Relaxed point defects in Sr7W4O19 (C2/m)

Each is one defect in a periodic cell, named by the atoms that it adds and removes. Nearby atoms may have rearranged, and its site needn't be the most stable one. Unless it was free, the lattice is the bulk crystal's, which may come from another functional.

One interstitial P atom (O57PSr21W12, charge +4, atomic moments summing to 0.8 μB), loosely relaxed in r2SCAN:
91
Lattice="-1.4906 0 10.3359 6.8632 -8.3958 0.0035 6.8632 8.3958 0.0035" pbc="T T T"
O 6.732 0.003 0.024
O 6.904 -5.644 0.112
O 6.907 5.651 0.113
Sr 2.679 -2.884 0.806
Sr 9.689 0.002 0.83
Sr 2.679 2.884 0.809
O 2.58 -0.012 1.045
O 9.302 -2.809 1.189
O 9.3 2.807 1.188
O 11.82 -1.44 1.342
O 11.831 1.429 1.347
O 4.933 -4.189 1.352
O 4.945 4.18 1.353
O 4.828 -1.29 1.504
O 4.817 1.283 1.503
W 5.999 -5.54 1.84
W 6.322 0.003 1.811
W 6.001 5.54 1.839
O 7.485 -7.115 2.312
O 7.518 -4.333 2.297
O 7.434 -1.37 2.259
O 7.413 1.394 2.256
O 7.537 4.357 2.299
O 7.454 7.148 2.313
W 3.583 -0.006 2.557
W 8.859 -2.887 2.973
P 1.076 0.011 3.004
W 8.859 2.886 2.973
Sr 11.808 -0.004 3.524
O 3.079 -4.236 3.626
Sr 5.276 -2.852 3.574
O 3.164 -1.434 3.622
O 9.805 -1.445 3.572
O 5.482 -0.003 3.638
O 3.166 1.419 3.629
O 9.795 1.434 3.561
Sr 5.273 2.847 3.573
O 3.07 4.224 3.618
O 5.683 -5.654 3.666
O 5.682 5.649 3.665
O 7.622 -2.819 4.446
O 7.62 2.827 4.444
O 0.651 0.013 4.464
Sr 8.116 -5.592 4.724
Sr 8.12 -0.005 4.75
Sr 8.116 5.589 4.721
Sr 4.125 -5.597 5.689
Sr 4.123 5.594 5.688
Sr 4.131 -0.001 5.801
O 11.449 0.002 5.93
O 4.618 -2.858 5.979
O 4.615 2.861 5.979
O 6.585 -0.001 6.643
O 6.533 -5.571 6.668
O 6.532 5.57 6.665
O 9.184 -4.225 6.821
O 2.333 -1.454 6.781
O 9.188 -1.364 6.804
O 9.187 1.362 6.8
O 2.333 1.452 6.785
O 9.186 4.224 6.821
Sr 7.006 -2.816 6.86
Sr 0.087 0.001 6.894
Sr 7.005 2.816 6.858
W 3.366 -2.816 7.441
W 10.231 0.001 7.428
W 3.366 2.817 7.442
O 4.707 -6.946 8.13
O 4.727 -1.327 8.105
O 4.732 1.333 8.103
O 4.711 6.952 8.129
O 4.671 -4.29 8.209
O 4.665 4.297 8.21
W 6.141 0.001 8.404
W 6.122 -5.604 8.454
W 6.122 5.606 8.452
O 7.208 -4.223 9.025
O 0.357 -1.429 9.002
O 0.353 1.429 9.007
O 7.206 4.223 9.022
O 7.189 -1.354 9.075
O 7.192 1.353 9.074
O 2.882 -2.751 9.221
O 9.726 0.001 9.207
O 2.883 2.749 9.223
Sr 2.639 0.001 9.302
Sr 9.471 -2.772 9.358
Sr 9.472 2.775 9.356
Sr 5.37 -2.849 10.28
Sr 12.169 0 10.27
Sr 5.372 2.85 10.276

One interstitial F atom (FO57Sr21W12, charge -1), relaxed in r2SCAN:
91
Lattice="-1.4906 0 10.3359 6.8632 -8.3958 0.0035 6.8632 8.3958 0.0035" pbc="T T T"
Sr 2.749 -2.854 0.893
Sr 9.644 -0.014 0.897
Sr 2.724 2.778 0.897
O 5.067 -4.183 1.147
O 2.412 0.183 1.135
O 9.339 2.838 1.149
O 9.371 -2.618 1.158
O 11.938 -1.401 1.296
O 4.899 -1.275 1.32
O 4.885 4.276 1.342
O 5.076 1.447 1.358
O 11.759 1.485 1.439
W 6.1 5.567 1.85
W 6.078 -5.575 1.855
W 6.101 0.001 1.87
O 7.671 -4.358 2.099
O 7.651 6.775 2.076
O 7.676 1.163 2.226
O 7.326 -1.514 2.262
O 7.343 4.053 2.275
O 7.309 -7.048 2.448
W 8.822 -2.793 2.907
W 1.958 -0.027 2.932
W 8.834 2.782 2.927
O 2.943 -4.174 3.486
Sr 5.228 -2.727 3.469
O 9.808 -1.385 3.548
O 3.111 -1.335 3.478
Sr 12.106 -0.037 3.548
Sr 5.212 2.818 3.497
O 5.627 -5.147 3.563
O 2.928 1.361 3.624
O 9.95 1.522 3.648
O 3.044 4.287 3.576
O 5.689 0.09 3.681
O 5.704 5.658 3.664
O 7.615 -2.854 4.433
O 0.81 -0.404 4.378
O 7.61 2.702 4.44
Sr 8.008 -5.516 4.693
Sr 8.112 0.063 4.694
Sr 8.13 5.601 4.693
F 6.118 -6.948 5.17
Sr 4.228 -5.516 5.645
Sr 4.124 0.063 5.644
Sr 4.106 5.599 5.646
O 4.62 -2.855 5.906
O 4.626 2.7 5.899
O 11.424 -0.404 5.959
O 6.546 0.091 6.657
O 9.307 1.361 6.713
O 2.285 1.522 6.691
O 6.531 5.658 6.674
O 6.608 -5.146 6.776
O 2.428 -1.385 6.79
Sr 0.128 -0.039 6.789
Sr 7.023 2.818 6.842
O 9.191 4.287 6.764
O 9.292 -4.174 6.853
Sr 7.009 -2.727 6.87
O 9.125 -1.334 6.861
W 3.413 -2.793 7.432
W 10.277 -0.027 7.407
W 3.401 2.783 7.411
O 4.925 -7.047 7.889
O 4.91 -1.513 8.076
O 4.56 1.162 8.112
O 4.893 4.052 8.063
O 4.566 -4.356 8.241
O 4.585 6.776 8.261
W 6.157 -5.575 8.484
W 6.135 0.001 8.47
W 6.135 5.566 8.488
O 0.475 1.483 8.899
O 0.297 -1.402 9.043
O 7.336 -1.276 9.018
O 7.16 1.446 8.981
O 7.35 4.275 8.997
O 7.17 -4.184 9.192
O 2.864 -2.618 9.18
O 9.823 0.182 9.203
O 2.897 2.835 9.189
Sr 9.489 -2.854 9.444
Sr 2.591 -0.015 9.441
Sr 9.514 2.778 9.441
O 5.372 -5.825 10.337
Sr 5.373 -2.769 10.337
O 5.371 -0.048 10.337
Sr 5.372 2.787 10.337
O 5.371 5.388 10.336
Sr 5.372 8.389 10.337

One interstitial F atom (FO57Sr21W12, charge +1), loosely relaxed in r2SCAN:
91
Lattice="-1.4906 0 10.3359 6.8632 -8.3958 0.0035 6.8632 8.3958 0.0035" pbc="T T T"
O 6.947 -5.448 0.035
O 6.953 5.786 0.045
Sr 2.782 -2.834 0.821
Sr 9.562 0.077 0.923
Sr 2.747 2.875 0.877
O 9.355 -2.869 1.124
O 2.61 -0.159 1.077
O 9.387 2.757 1.123
O 11.951 1.443 1.222
O 4.928 -4.246 1.337
O 5.086 -1.416 1.346
O 4.929 1.317 1.33
O 5.092 4.182 1.256
O 11.834 -1.472 1.359
W 6.109 -5.542 1.824
W 6.112 5.572 1.843
W 6.118 0.02 1.86
O 7.654 -6.891 2.176
O 7.658 -1.206 2.192
O 7.404 1.506 2.195
O 7.71 4.441 2.158
O 7.4 -4.118 2.283
O 7.365 7.191 2.455
W 2.014 0.002 2.747
W 8.858 -2.774 2.904
W 8.861 2.819 2.892
Sr 12.085 0.059 3.374
Sr 5.249 -2.792 3.486
O 3.043 1.309 3.543
O 9.841 1.388 3.466
Sr 5.231 2.76 3.484
O 2.991 4.2 3.494
O 5.725 -5.694 3.637
O 3.092 -4.294 3.601
O 9.956 -1.482 3.568
O 2.934 -1.353 3.577
O 5.724 5.356 3.624
O 5.73 -0.036 3.671
O 7.653 -2.704 4.427
O 7.635 2.865 4.393
F 0.841 0.3 4.56
Sr 8.129 -5.595 4.654
Sr 8.171 -0.042 4.698
Sr 8.085 5.526 4.663
O 5.426 7.49 5.491
Sr 4.169 -5.592 5.636
Sr 4.14 -0.05 5.608
Sr 4.141 5.456 5.594
O 11.465 0.266 5.842
O 4.657 -2.774 5.891
O 4.651 2.887 5.925
O 6.578 -0.026 6.635
O 6.565 -5.713 6.67
O 9.176 -4.319 6.733
O 2.323 -1.513 6.668
O 6.584 5.376 6.692
Sr 7.039 -2.801 6.826
O 9.332 -1.4 6.814
O 9.279 1.305 6.766
O 2.455 1.371 6.824
Sr 7.057 2.765 6.823
O 9.284 4.19 6.803
Sr 0.232 0.026 6.924
W 3.421 -2.789 7.384
W 3.42 2.799 7.423
W 10.271 -0.026 7.559
O 4.891 7.168 8.046
O 4.858 -4.148 8.074
O 4.618 -1.195 8.058
O 4.884 1.512 8.094
O 4.626 -6.854 8.237
O 4.58 4.452 8.205
W 6.162 0.021 8.442
W 6.169 -5.574 8.47
W 6.171 5.581 8.453
O 0.479 -1.483 8.94
O 7.344 -4.255 8.953
O 7.182 -1.417 8.967
O 7.341 1.319 8.984
O 7.19 4.176 9.047
O 0.344 1.419 9.073
O 2.929 -2.84 9.163
O 2.9 2.74 9.19
O 9.668 -0.107 9.256
Sr 2.731 0.045 9.396
Sr 9.527 2.852 9.402
Sr 9.476 -2.797 9.451
Sr 5.401 -2.765 10.319
Sr -1.479 0.006 10.319
O 5.373 0.055 10.305
Sr 5.402 2.783 10.316

One interstitial F atom (FO57Sr21W12, charge +3), loosely relaxed in r2SCAN:
91
Lattice="-1.4906 0 10.3359 6.8632 -8.3958 0.0035 6.8632 8.3958 0.0035" pbc="T T T"
Sr 6.883 -8.305 0.026
O 6.859 -5.639 0.044
F 7.155 5.181 0.245
Sr 2.832 -2.847 0.928
Sr 9.66 -0.083 0.886
Sr 2.64 2.655 0.864
O 2.478 -0.046 1.186
O 9.166 2.946 1.173
O 10.041 -3.207 1.312
O 5.054 -1.425 1.343
O 12.055 -1.421 1.339
O 5.033 -4.213 1.372
O 11.79 1.47 1.387
O 5.061 1.357 1.486
O 4.481 4.503 1.513
W 6.148 -0.036 1.843
W 6.104 -5.609 1.875
O 7.759 -1.647 1.933
W 6.157 5.646 2.126
O 7.702 -4.346 2.213
O 7.716 1.063 2.234
O 7.423 -7.089 2.276
O 6.849 3.896 2.259
O 7.709 6.613 2.297
W 2.012 -0.005 2.97
W 8.754 2.745 2.958
W 8.785 -2.846 3.061
Sr 5.17 -2.803 3.509
O 9.639 4.254 3.475
O 9.863 -1.444 3.553
O 3.095 -1.304 3.643
Sr 12.05 0.086 3.552
O 2.999 1.378 3.583
O 9.941 1.561 3.611
Sr 5.08 2.779 3.576
O 5.742 -5.489 3.694
O 5.852 -0.248 3.662
O 3.02 4.272 3.807
O 5.69 5.822 3.844
O 0.748 -0.122 4.415
O 7.523 2.653 4.404
O 7.599 -2.778 4.463
Sr 8.107 -5.629 4.734
Sr 8.128 0.025 4.7
Sr 8.203 5.693 4.831
Sr 4.151 -5.538 5.662
Sr 4.194 -0.05 5.698
Sr 4.089 5.583 5.732
O 4.593 -2.804 5.891
O 11.442 0.182 5.902
O 4.596 2.795 5.96
O 6.57 -5.597 6.666
O 6.59 -0.057 6.691
O 9.111 1.445 6.695
O 6.582 5.47 6.653
O 2.368 -1.418 6.837
O 9.212 -1.31 6.758
Sr 0.166 -0.005 6.847
O 2.341 1.419 6.78
Sr 6.978 2.741 6.822
O 9.22 4.254 6.774
O 9.225 -4.245 6.91
Sr 6.932 -2.804 6.882
W 3.41 -2.816 7.445
W 10.165 0.133 7.352
W 3.398 2.734 7.459
O 4.867 7.207 7.801
O 4.6 -6.773 8.09
O 4.769 -4.179 8.106
O 4.752 -1.376 8.11
O 4.742 1.302 8.097
O 4.776 4.196 8.186
W 6.114 -5.611 8.448
W 6.246 5.458 8.438
W 6.167 -0.041 8.489
O 0.365 -1.52 9.044
O 7.253 1.33 9.049
O 0.318 1.378 8.975
O 7.338 4.142 8.976
O 7.2 -4.256 9.073
O 7.251 -1.41 9.096
O 9.76 0.061 9.131
O 4.669 6.545 9.083
O 2.879 -2.819 9.214
Sr 9.365 -2.97 9.297
O 2.902 2.723 9.252
Sr 2.666 -0.083 9.398
Sr 9.496 2.784 9.461
Sr 5.285 -2.854 10.293
O 5.314 -0.009 10.324
Sr 5.398 2.674 10.311

One interstitial F atom (FO57Sr21W12, charge +2, atomic moments summing to 0.9 μB), loosely relaxed in r2SCAN:
91
Lattice="-1.4906 0 10.3359 6.8632 -8.3958 0.0035 6.8632 8.3958 0.0035" pbc="T T T"
O 6.94 5.771 0.033
Sr 2.778 -2.828 0.836
Sr 9.522 0.069 0.939
Sr 2.755 2.864 0.902
O 9.369 -2.852 1.126
O 2.625 -0.139 1.085
O 9.383 2.774 1.126
O 11.94 1.46 1.202
O 4.94 -4.224 1.331
O 11.852 -1.469 1.344
O 5.084 -1.404 1.338
O 4.954 1.329 1.338
O 5.082 4.182 1.28
W 6.108 -5.525 1.814
W 6.125 0.018 1.869
W 6.112 5.564 1.855
O 7.618 -6.927 2.182
O 7.449 -4.169 2.223
O 7.647 -1.23 2.213
O 7.438 1.48 2.217
O 7.692 4.432 2.164
O 7.385 7.174 2.444
W 2.018 0.003 2.75
W 8.879 -2.77 2.905
W 8.872 2.815 2.899
Sr 12.14 0.094 3.261
Sr 5.242 -2.775 3.486
O 3.023 1.322 3.548
O 9.872 1.402 3.49
Sr 5.239 2.759 3.494
O 3.009 4.204 3.498
O 5.714 -5.677 3.619
O 3.094 -4.278 3.587
O 9.967 -1.475 3.58
O 2.938 -1.343 3.59
O 5.715 5.408 3.643
O 5.724 -0.037 3.676
O 7.652 -2.759 4.406
O 7.647 2.873 4.396
Sr 8.12 -5.588 4.648
F 0.798 0.275 4.579
Sr 8.16 -0.033 4.692
Sr 8.098 5.518 4.66
O 12.203 -0.839 5.473
Sr 4.155 -5.536 5.635
Sr 4.142 -0.044 5.614
Sr 4.121 5.404 5.619
O 11.454 0.25 5.793
O 4.652 -2.784 5.897
O 4.646 2.878 5.934
O 6.574 -0.024 6.634
O 6.56 -5.728 6.659
O 9.173 -4.332 6.742
O 2.327 -1.504 6.678
O 9.285 1.285 6.742
O 6.567 5.46 6.681
Sr 7.048 -2.789 6.813
O 9.349 -1.394 6.798
O 2.45 1.361 6.838
Sr 7.055 2.766 6.819
O 9.27 4.2 6.811
Sr 0.318 0.02 6.974
W 3.418 -2.783 7.391
W 3.418 2.785 7.437
W 10.23 -0.026 7.636
O 4.865 7.183 8.035
O 4.641 -6.928 8.136
O 4.846 -4.182 8.067
O 4.627 -1.212 8.072
O 4.866 1.495 8.108
O 4.591 4.446 8.191
W 6.167 0.018 8.442
W 6.186 -5.558 8.464
W 6.167 5.579 8.462
O 7.352 -4.254 8.944
O 0.462 -1.474 8.965
O 7.188 -1.419 8.959
O 7.336 1.328 8.974
O 7.199 4.182 9.019
O 0.351 1.419 9.06
O 2.929 -2.844 9.169
O 2.9 2.757 9.203
O 9.602 -0.105 9.295
Sr 2.767 0.042 9.427
Sr 9.518 2.872 9.414
Sr 9.483 -2.824 9.471
O 5.416 -5.502 10.314
Sr 5.401 -2.757 10.315
Sr -1.445 0.007 10.317
O 5.398 0.05 10.321
Sr 5.406 2.779 10.326

One interstitial S atom (O57SSr21W12, charge -2), loosely relaxed in r2SCAN:
91
Lattice="-1.4906 0 10.3359 6.8632 -8.3958 0.0035 6.8632 8.3958 0.0035" pbc="T T T"
Sr 9.641 0.037 0.848
Sr 2.796 -2.829 0.885
Sr 2.674 2.755 0.923
O 5.058 -4.186 1.058
O 2.43 0.113 1.114
O 9.344 2.814 1.117
O 9.374 -2.511 1.159
O 11.944 -1.445 1.243
O 4.911 -1.281 1.323
O 5.044 1.432 1.347
O 4.854 4.253 1.328
O 11.767 1.468 1.44
W 6.076 -5.573 1.846
W 6.096 5.528 1.818
W 6.093 0.007 1.873
O 7.644 6.717 2.026
O 7.666 -4.281 2.084
O 7.636 1.196 2.2
O 7.323 -1.477 2.287
O 7.304 3.986 2.258
O 7.377 -7.004 2.369
W 8.811 -2.779 2.886
W 1.938 -0.033 2.925
W 8.812 2.779 2.88
O 2.918 -4.164 3.434
O 5.572 -5.043 3.478
Sr 5.241 -2.69 3.461
O 3.127 -1.333 3.463
Sr 11.988 -0.19 3.46
Sr 5.218 2.815 3.491
O 3.077 4.311 3.505
O 9.792 -1.392 3.602
O 2.922 1.342 3.649
O 9.902 1.498 3.588
O 5.698 5.606 3.64
O 5.69 0.118 3.686
O 0.789 -0.52 4.287
O 7.634 -2.83 4.449
O 7.635 2.719 4.459
Sr 8.12 0.063 4.713
Sr 8.129 5.574 4.679
Sr 8.224 -5.377 4.798
S 6.119 -6.896 5.168
Sr 4.014 -5.377 5.542
Sr 4.116 0.064 5.628
Sr 4.107 5.573 5.659
O 4.601 -2.831 5.889
O 4.599 2.718 5.878
O 11.448 -0.52 6.048
O 2.443 -1.391 6.736
O 6.546 0.12 6.653
O 9.316 1.342 6.686
O 6.538 5.606 6.699
O 2.333 1.498 6.752
Sr 7.016 2.814 6.848
O 9.158 4.311 6.833
O 6.662 -5.043 6.861
O 9.319 -4.163 6.907
Sr 6.995 -2.69 6.879
O 9.108 -1.332 6.872
Sr 0.248 -0.191 6.879
W 10.298 -0.033 7.411
W 3.424 -2.778 7.452
W 3.424 2.779 7.46
O 4.86 -7.005 7.967
O 4.915 -1.479 8.05
O 4.599 1.195 8.137
O 4.934 3.983 8.078
O 4.568 -4.281 8.253
O 4.591 6.717 8.309
W 6.16 -5.572 8.493
W 6.142 0.008 8.465
W 6.139 5.527 8.521
O 0.468 1.468 8.899
O 7.325 -1.28 9.016
O 7.192 1.432 8.993
O 7.381 4.253 9.014
O 0.29 -1.446 9.098
O 2.863 -2.509 9.18
O 9.806 0.113 9.222
O 2.892 2.814 9.223
O 7.177 -4.186 9.282
Sr 9.562 2.755 9.417
Sr 9.441 -2.828 9.454
Sr 2.595 0.038 9.491
Sr 5.372 -8.387 10.338
O 5.37 -5.798 10.336
Sr 5.371 -2.769 10.336
O 5.371 -0.045 10.336
Sr 5.373 2.753 10.337
O 5.368 5.292 10.335

One interstitial S atom (O57SSr21W12), loosely relaxed in r2SCAN:
91
Lattice="-1.4906 0 10.3359 6.8632 -8.3958 0.0035 6.8632 8.3958 0.0035" pbc="T T T"
O 6.927 0.079 0.037
Sr 6.885 2.781 0.009
Sr 2.824 -2.857 0.84
O 2.615 -0.075 0.891
Sr 9.569 0.026 0.854
Sr 2.76 2.876 0.876
O 9.389 -2.785 1.154
O 9.387 2.71 1.158
O 5.112 -1.413 1.31
O 4.927 1.327 1.345
O 11.911 1.426 1.282
O 5.071 4.175 1.275
O 4.953 -4.251 1.394
O 11.834 -1.461 1.427
W 6.138 -5.592 1.845
W 6.103 0.025 1.858
W 6.108 5.557 1.861
O 7.655 -6.849 1.956
O 7.703 4.418 2.131
O 7.461 7.128 2.24
O 7.462 -4.143 2.251
O 7.652 -1.203 2.274
O 7.382 1.508 2.264
W 2.098 -0.085 2.614
W 8.863 -2.769 2.918
W 8.842 2.8 2.917
O 3.081 -1.466 3.26
Sr 5.26 -2.812 3.477
Sr 11.926 0.051 3.466
O 2.972 1.287 3.508
Sr 5.211 2.76 3.504
O 3.025 4.227 3.51
O 3.099 -4.33 3.611
O 9.798 1.379 3.557
O 5.708 5.317 3.624
O 5.753 -5.699 3.656
O 9.939 -1.494 3.674
O 5.676 -0.04 3.673
O 7.628 -2.783 4.443
O 7.607 2.903 4.417
S 0.894 0.147 4.648
Sr 8.12 -5.425 4.709
Sr 8.077 -0.047 4.675
Sr 8.142 5.473 4.725
O 6.664 7.377 4.942
Sr 4.043 -0.029 5.608
Sr 4.153 -5.632 5.667
Sr 4.229 5.6 5.663
O 4.589 -2.623 5.867
O 11.359 0.262 5.916
O 4.602 2.817 5.918
O 6.525 -0.03 6.647
O 6.57 -5.623 6.693
O 6.576 5.281 6.716
O 9.205 -4.244 6.757
Sr 6.984 -2.766 6.849
O 2.304 -1.467 6.83
O 9.23 -1.358 6.752
O 9.29 4.207 6.786
O 2.421 1.397 6.942
O 9.129 1.374 6.858
Sr 7.006 2.776 6.852
Sr -0.08 0.082 7.126
W 3.409 -2.783 7.416
W 10.221 0.026 7.408
W 3.407 2.833 7.452
O 4.847 7.018 7.939
O 4.886 -4.073 7.989
O 4.858 1.488 8.147
O 4.664 -6.846 8.182
O 4.639 -1.224 8.166
O 4.614 4.34 8.19
W 6.15 -5.509 8.505
W 6.149 0.03 8.457
W 6.155 5.555 8.481
O 7.33 -4.198 9.011
O 0.427 -1.49 8.97
O 7.206 -1.386 8.995
O 7.337 1.323 9.003
O 0.322 1.498 9.124
O 7.195 4.17 9.106
O 2.922 -2.904 9.194
O 9.792 -0.113 9.214
O 2.883 2.768 9.224
Sr 2.695 0.077 9.303
Sr 9.527 -2.763 9.42
Sr 9.534 2.803 9.432
O 5.285 -5.361 10.274
Sr 5.378 -2.761 10.327
Sr 12.153 -0.013 10.326
O 5.326 5.727 10.312

One interstitial S atom (O57SSr21W12, charge +2), loosely relaxed in r2SCAN:
91
Lattice="-1.4906 0 10.3359 6.8632 -8.3958 0.0035 6.8632 8.3958 0.0035" pbc="T T T"
O 6.94 -5.525 0.096
Sr 9.567 0.153 0.795
Sr 2.722 2.665 0.828
Sr 2.806 -2.787 0.86
O 9.349 -2.92 0.97
O 2.478 -0.087 1.153
O 9.38 2.893 1.164
O 4.951 1.37 1.274
O 11.786 1.411 1.251
O 5.124 -4.185 1.424
O 5.12 -1.417 1.394
O 11.512 -1.523 1.535
O 4.789 4.321 1.519
W 6.038 -5.704 1.848
W 6.224 5.634 1.833
W 6.111 0.035 1.897
O 7.448 -7.053 2.177
O 7.292 1.75 2.208
O 7.542 4.434 2.207
O 7.275 7.097 2.177
O 7.772 -0.711 2.26
O 7.78 -4.612 2.516
W 10.25 -2.819 2.569
S 7.78 -3.061 2.88
W 1.938 0.036 2.917
W 8.804 2.759 2.916
Sr 4.93 -2.783 3.533
O 2.866 -1.434 3.502
Sr 12.092 0.021 3.544
O 9.794 1.368 3.499
Sr 5.274 2.718 3.521
O 2.982 -4.266 3.601
O 3.01 1.334 3.555
O 5.541 5.611 3.645
O 5.653 -5.712 3.657
O 5.65 0.024 3.695
O 3.258 4.15 3.68
O 10.033 -1.463 3.751
O 7.367 -2.97 4.401
O 0.743 -0.007 4.44
O 7.626 2.934 4.463
Sr 8.118 -0.098 4.678
Sr 8.098 5.538 4.742
Sr 8.14 -5.656 4.772
Sr 4.077 -5.614 5.654
Sr 4.105 -0.004 5.695
Sr 4.138 5.544 5.76
O 4.554 -2.791 5.939
O 11.469 0.138 5.945
O 4.59 2.793 5.933
O 6.503 -0.024 6.646
O 6.481 -5.646 6.654
O 6.581 5.544 6.666
O 9.16 -4.269 6.754
O 2.293 -1.461 6.791
O 9.208 -1.369 6.751
O 9.157 1.349 6.783
O 2.319 1.413 6.799
Sr 6.979 2.772 6.834
Sr 6.935 -2.803 6.859
Sr 0.134 -0.007 6.855
O 9.193 4.211 6.871
W 10.226 0.011 7.409
W 3.362 2.781 7.417
W 3.358 -2.788 7.452
O 4.777 6.996 8.02
O 4.653 -1.314 8.129
O 4.708 1.383 8.096
O 4.655 4.316 8.089
O 4.608 -6.861 8.215
O 4.727 -4.199 8.15
W 6.106 5.596 8.427
W 6.109 -5.588 8.456
W 6.118 0.01 8.466
O 7.242 -4.238 8.937
O 7.202 -1.379 8.972
O 0.323 1.408 9
O 7.245 1.379 8.973
O 0.325 -1.468 9.077
O 7.128 4.23 9.093
O 2.852 -2.806 9.24
O 9.744 -0.104 9.186
O 2.865 2.828 9.196
Sr 9.459 -2.79 9.325
Sr 9.47 2.853 9.346
Sr 2.681 0.008 9.447
Sr 5.357 -8.362 10.252
Sr 5.351 -2.772 10.276
O 5.356 0.065 10.306
Sr 5.285 2.762 10.284
O 5.113 5.666 10.324

One interstitial S atom (O57SSr21W12, charge +4), loosely relaxed in r2SCAN:
91
Lattice="-1.4906 0 10.3359 6.8632 -8.3958 0.0035 6.8632 8.3958 0.0035" pbc="T T T"
O 6.741 0.003 0.037
O 6.918 -5.675 0.13
O 6.918 5.68 0.13
Sr 2.686 -2.868 0.805
Sr 9.669 0.002 0.825
Sr 2.688 2.87 0.806
O 2.613 -0.008 1.006
O 9.292 -2.8 1.182
O 9.29 2.797 1.181
O 4.93 -4.175 1.336
O 11.814 -1.443 1.338
O 11.825 1.434 1.342
O 4.94 4.168 1.338
O 4.813 -1.282 1.516
O 4.806 1.277 1.517
W 5.984 -5.524 1.831
W 6.287 0.001 1.827
W 5.985 5.526 1.831
O 7.462 -7.167 2.346
O 7.527 -4.361 2.29
O 7.414 -1.378 2.274
O 7.397 1.394 2.274
O 7.542 4.38 2.292
O 7.432 7.201 2.343
W 3.521 -0.004 2.582
W 8.856 -2.877 2.967
S 1.135 0.009 3.013
W 8.855 2.877 2.967
Sr 11.806 -0.002 3.505
O 3.085 -4.248 3.608
Sr 5.28 -2.844 3.578
O 3.206 -1.464 3.641
O 9.801 -1.44 3.57
O 5.475 -0.005 3.649
O 9.793 1.432 3.563
O 3.21 1.453 3.649
Sr 5.277 2.841 3.578
O 3.08 4.239 3.603
O 5.685 -5.653 3.658
O 5.686 5.653 3.659
O 0.61 0.01 4.42
O 7.628 2.852 4.449
O 7.63 -2.846 4.451
Sr 8.133 -5.564 4.725
Sr 8.107 -0.004 4.738
Sr 8.133 5.561 4.724
Sr 4.125 -5.596 5.682
Sr 4.124 5.593 5.682
Sr 4.139 0 5.8
O 11.459 0.002 5.923
O 4.625 -2.877 5.992
O 4.622 2.881 5.991
O 6.585 -0.003 6.646
O 6.531 -5.555 6.665
O 6.531 5.553 6.664
O 9.188 -4.219 6.832
O 2.334 -1.461 6.765
O 9.191 -1.361 6.791
O 9.19 1.36 6.789
O 2.334 1.46 6.767
O 9.19 4.218 6.832
Sr 7.01 -2.814 6.864
Sr 0.086 0 6.897
Sr 7.009 2.814 6.862
W 3.368 -2.816 7.444
W 10.234 0.001 7.417
W 3.367 2.817 7.445
O 4.709 -6.945 8.121
O 4.728 -1.329 8.106
O 4.732 1.334 8.103
O 4.713 6.95 8.12
O 4.666 -4.294 8.236
O 4.661 4.299 8.237
W 6.139 0.001 8.41
W 6.121 5.602 8.45
W 6.121 -5.601 8.451
O 7.206 -4.225 9.033
O 0.357 -1.429 8.986
O 0.354 1.428 8.989
O 7.204 4.225 9.032
O 7.193 -1.354 9.069
O 7.195 1.354 9.067
O 2.877 -2.74 9.221
O 9.728 0 9.197
O 2.879 2.737 9.223
Sr 9.466 -2.767 9.349
Sr 2.639 0 9.314
Sr 9.467 2.771 9.347
Sr 5.375 -2.835 10.284
Sr 12.173 0 10.26
Sr 5.377 2.836 10.282

One interstitial S atom (O57SSr21W12, charge +6), loosely relaxed in r2SCAN:
91
Lattice="-1.4906 0 10.3359 6.8632 -8.3958 0.0035 6.8632 8.3958 0.0035" pbc="T T T"
Sr 6.937 -2.805 0.056
Sr 6.948 2.73 0.083
O 7.079 5.743 0.097
O 2.44 0.17 0.818
Sr 2.857 2.929 0.836
Sr 2.769 -2.93 0.858
Sr 9.577 -0.007 0.998
O 9.325 -2.758 1.116
O 9.362 2.882 1.122
O 4.97 4.339 1.175
O 5.034 -4.114 1.29
O 12.043 -1.332 1.35
O 5.066 1.457 1.335
O 11.794 1.514 1.264
O 4.694 -1.235 1.592
W 6.018 -5.512 1.812
W 6.127 5.552 1.811
W 6.033 -0.001 1.882
O 7.638 -4.499 2.167
O 7.313 -1.517 2.228
O 7.634 1.228 2.158
O 7.385 4.135 2.246
O 7.234 -7.346 2.289
O 1.153 -1.605 2.481
W 1.896 0.13 2.477
W 8.827 -2.79 2.892
W 8.854 2.764 2.885
O 2.865 1.48 3.219
O 2.981 -4.196 3.487
Sr 5.246 -2.778 3.531
O 9.806 -1.374 3.468
Sr 11.976 0.005 3.462
O 9.944 1.468 3.546
Sr 5.213 2.819 3.481
O 3.081 4.316 3.528
O 5.686 -5.581 3.615
O 5.717 5.719 3.609
O 5.774 0.16 3.705
O 2.827 -0.803 4.34
O 7.627 -2.907 4.4
O 7.65 2.747 4.419
Sr 8.095 -5.454 4.622
Sr 8.145 0.059 4.65
Sr 7.957 5.297 4.658
O 0.62 -0.099 4.797
S 1.941 -0.296 5.426
Sr 4.067 5.661 5.543
Sr 4.081 -5.647 5.589
Sr 4.711 0.151 5.785
O 4.609 -2.651 5.89
O 11.268 -0.04 5.85
O 4.662 2.793 5.922
O 2.336 0.972 6.042
O 1.923 -1.313 6.476
O 6.465 -5.551 6.66
O 2.364 3.964 6.684
O 6.38 5.424 6.685
O 2.384 -4.036 6.75
Sr 7.084 -2.848 6.815
O 6.785 -0.029 6.809
O 9.146 1.385 6.82
O 9.181 -1.437 6.857
Sr 7.071 2.771 6.864
Sr -0.405 0.022 7.039
W 10.136 -0.002 7.423
W 3.607 -2.912 7.492
W 3.643 2.997 7.537
O 4.587 -1.185 7.952
O 4.828 1.438 8.041
O 4.661 -6.919 8.075
O 4.735 -4.148 8.164
O 4.734 6.976 8.15
O 4.531 4.326 8.372
W 6.208 -5.651 8.491
W 6.206 5.661 8.498
W 6.168 -0.038 8.555
O 0.494 -1.434 8.845
O 0.399 1.374 8.883
O 7.265 -4.259 8.998
O 7.155 -1.472 9.044
O 2.726 2.455 8.992
O 7.175 4.184 8.982
O 2.84 -2.61 9.125
O 9.658 -0.016 9.205
O 7.214 1.305 9.18
Sr 2.713 -0.033 9.372
Sr 9.427 2.682 9.421
Sr 9.423 -2.608 9.456
Sr 12.021 0.056 10.236
O 5.396 -5.679 10.317
O 5.217 -0.14 10.322
